Relaxed structures from a DFT study of Zr on Al's site in Al2O3 (R-3c)

They can include metastable forms, forms that only their symmetry keeps from distorting, and reference structures, such as a clean host or a free molecule. Many lattices were held, and may come from another functional. Learned potentials proposed many of the starting structures, and made any amorphous part.

A supercell with the defect (75 Al, 114 O and 1 Zr atoms, charge -1, net moment 2 μB), relaxed in HSE06:
190
Lattice="4.7596 10.9917 -4.3321 7.1393 -9.6178 -4.3321 -11.8989 -1.374 -4.3321" pbc="T T T"
Al -0.003 0.001 -11.08
Al -0.004 -2.748 -10.592
Al -2.378 1.37 -10.592
Al 2.381 1.37 -10.59
O -3.113 -5.39 -9.752
O -0.916 -4.148 -9.788
O -3.103 -2.868 -9.778
O 1.646 -2.856 -9.751
O -0.725 -1.254 -9.778
O -3.312 -0.002 -9.777
O 1.464 -0.002 -9.753
O 6.221 0.004 -9.755
O -0.709 1.28 -9.788
O -3.11 2.853 -9.751
O 4.032 -1.254 -9.748
O 4.032 1.263 -9.748
O 1.653 2.845 -9.744
O -0.929 4.116 -9.749
O -3.129 5.364 -9.742
Al -4.761 -5.499 -8.9
Al 0 -5.492 -8.909
Al -2.38 -1.375 -8.91
Al 2.383 -1.374 -8.9
Al 7.138 -1.373 -8.908
Al -0.004 2.746 -8.909
Al 4.757 2.747 -8.902
Al -4.762 2.75 -8.9
Al -2.42 6.853 -8.904
Al -4.759 -8.246 -8.423
Al -2.378 -4.136 -8.444
Al 2.382 -4.117 -8.421
Al -4.772 0.005 -8.444
Al 0.011 0.008 -8.444
Al 4.761 0.001 -8.423
Al 9.519 0 -8.432
Al -2.385 4.121 -8.421
Al 2.374 4.107 -8.424
Al -4.767 8.252 -8.42
O -1.572 -2.697 -7.698
O -3.929 -1.412 -7.697
O -1.638 -0.014 -7.698
O -3.833 -9.62 -7.589
O -6.412 -8.359 -7.588
O -1.654 -8.357 -7.579
O -4.034 -6.769 -7.58
O 0.724 -6.755 -7.576
O -6.221 -5.512 -7.592
O -1.46 -5.507 -7.585
O 3.305 -5.479 -7.565
O -4.04 -4.255 -7.593
O 0.739 -4.246 -7.586
O 5.497 -4.228 -7.58
O -6.427 -2.64 -7.586
O 3.124 -2.632 -7.591
O 7.87 -2.635 -7.588
O 0.945 -1.372 -7.593
O 5.685 -1.374 -7.588
O 10.442 -1.375 -7.596
O -6.418 -0.105 -7.585
O 3.119 -0.109 -7.58
O 7.867 -0.113 -7.596
O -4.044 1.503 -7.593
O 0.739 1.488 -7.585
O 5.488 1.49 -7.588
O 10.248 1.487 -7.596
O 3.304 2.746 -7.579
O 8.061 2.745 -7.588
O -6.225 2.755 -7.58
O -1.453 2.763 -7.586
O -4.042 4.021 -7.592
O 0.728 4.004 -7.576
O 5.485 4.011 -7.576
O -6.412 5.61 -7.589
O -1.668 5.601 -7.565
O 3.107 5.598 -7.581
O -3.847 6.874 -7.58
O -6.413 8.133 -7.588
O -1.666 8.127 -7.571
O -4.029 9.732 -7.576
O 0.906 6.838 -7.52
Al -7.139 -6.877 -6.737
Al -2.386 -6.873 -6.735
Al 2.374 -6.852 -6.722
Al -4.776 -2.766 -6.744
Al 0.024 -2.753 -6.745
Al 4.765 -2.745 -6.737
Al 9.521 -2.747 -6.748
Al -7.139 1.381 -6.735
Al -2.388 1.396 -6.744
Al 2.386 1.37 -6.735
Al 7.139 1.371 -6.748
Al -4.765 5.499 -6.737
Al -0.012 5.481 -6.723
Al 4.756 5.494 -6.735
Al -2.379 9.621 -6.735
Al 2.383 -9.601 -6.258
Al -0.001 -5.499 -6.261
Al 4.767 -5.499 -6.256
Al -7.142 -1.372 -6.26
Al 7.142 -1.37 -6.26
Al -9.523 2.749 -6.257
Al 0.003 2.748 -6.261
Al 4.762 2.75 -6.257
Al -2.381 6.877 -6.255
Al 2.363 6.864 -6.258
Al 7.133 6.865 -6.256
Al -4.77 -5.494 -6.248
Al 2.383 -1.384 -6.247
Al -4.752 2.756 -6.247
Zr -2.379 -1.375 -6.092
O 6.385 0.119 -5.455
O 4.034 -9.731 -5.42
O 1.644 -8.133 -5.398
O 6.412 -8.138 -5.423
O -0.921 -6.876 -5.414
O 3.841 -6.863 -5.403
O -3.112 -5.652 -5.407
O 1.653 -5.622 -5.408
O 6.417 -5.613 -5.416
O -5.595 -4.062 -5.429
O -0.714 -4.025 -5.416
O 4.058 -4.018 -5.409
O 1.555 -2.814 -5.429
O -8.075 -2.743 -5.408
O 6.223 -2.746 -5.418
O -10.245 -1.479 -5.398
O -5.508 -1.492 -5.416
O 4.038 -1.489 -5.416
O -7.874 0.114 -5.414
O 1.691 0.131 -5.407
O -10.441 1.372 -5.416
O -5.718 1.399 -5.407
O -0.918 1.394 -5.416
O 3.849 1.383 -5.412
O -7.882 2.641 -5.412
O 1.656 2.64 -5.414
O 6.408 2.642 -5.42
O -3.1 2.754 -5.429
O -5.49 4.241 -5.417
O -0.717 4.242 -5.408
O 4.029 4.234 -5.416
O -3.309 5.524 -5.409
O 1.462 5.489 -5.398
O 6.209 5.492 -5.416
O -0.737 6.758 -5.404
O 4.025 6.759 -5.423
O 6.414 8.348 -5.404
O 1.651 8.359 -5.421
O 3.834 9.616 -5.421
O -3.493 -3.016 -5.348
O -0.4 -1.517 -5.348
O -3.246 0.411 -5.348
Al 4.761 -8.244 -4.576
Al -2.37 -4.161 -4.567
Al 2.414 -4.149 -4.572
Al -9.519 0.002 -4.57
Al -4.798 0.012 -4.567
Al 0.029 0.027 -4.567
Al 4.763 -0.002 -4.577
Al 2.381 4.12 -4.57
Al -2.374 4.165 -4.572
Al 4.759 8.242 -4.576
Al 2.376 -6.88 -4.087
Al -4.789 -2.801 -4.081
Al 4.763 -2.753 -4.089
Al 0.061 -2.747 -4.082
Al -7.15 1.386 -4.092
Al -2.412 1.425 -4.081
Al 2.396 1.376 -4.092
Al 0.011 5.498 -4.087
Al 4.758 5.496 -4.091
O -1.652 -2.854 -3.276
O -4.027 -1.264 -3.275
O -1.462 -0.003 -3.275
O 3.105 5.381 -3.256
O 3.109 -5.395 -3.248
O 0.933 -4.132 -3.239
O 3.122 -2.871 -3.233
O 0.764 -1.261 -3.187
O -6.224 0.006 -3.248
O 3.307 0.002 -3.244
O -4.05 1.292 -3.187
O 0.737 1.265 -3.248
O -1.648 2.874 -3.239
O 3.109 2.862 -3.247
O 0.923 4.118 -3.244
Al -2.38 -1.374 -2.415
Al 2.398 -1.378 -2.39
Al 0.003 2.745 -2.403
Al 0.013 -0.012 -1.926
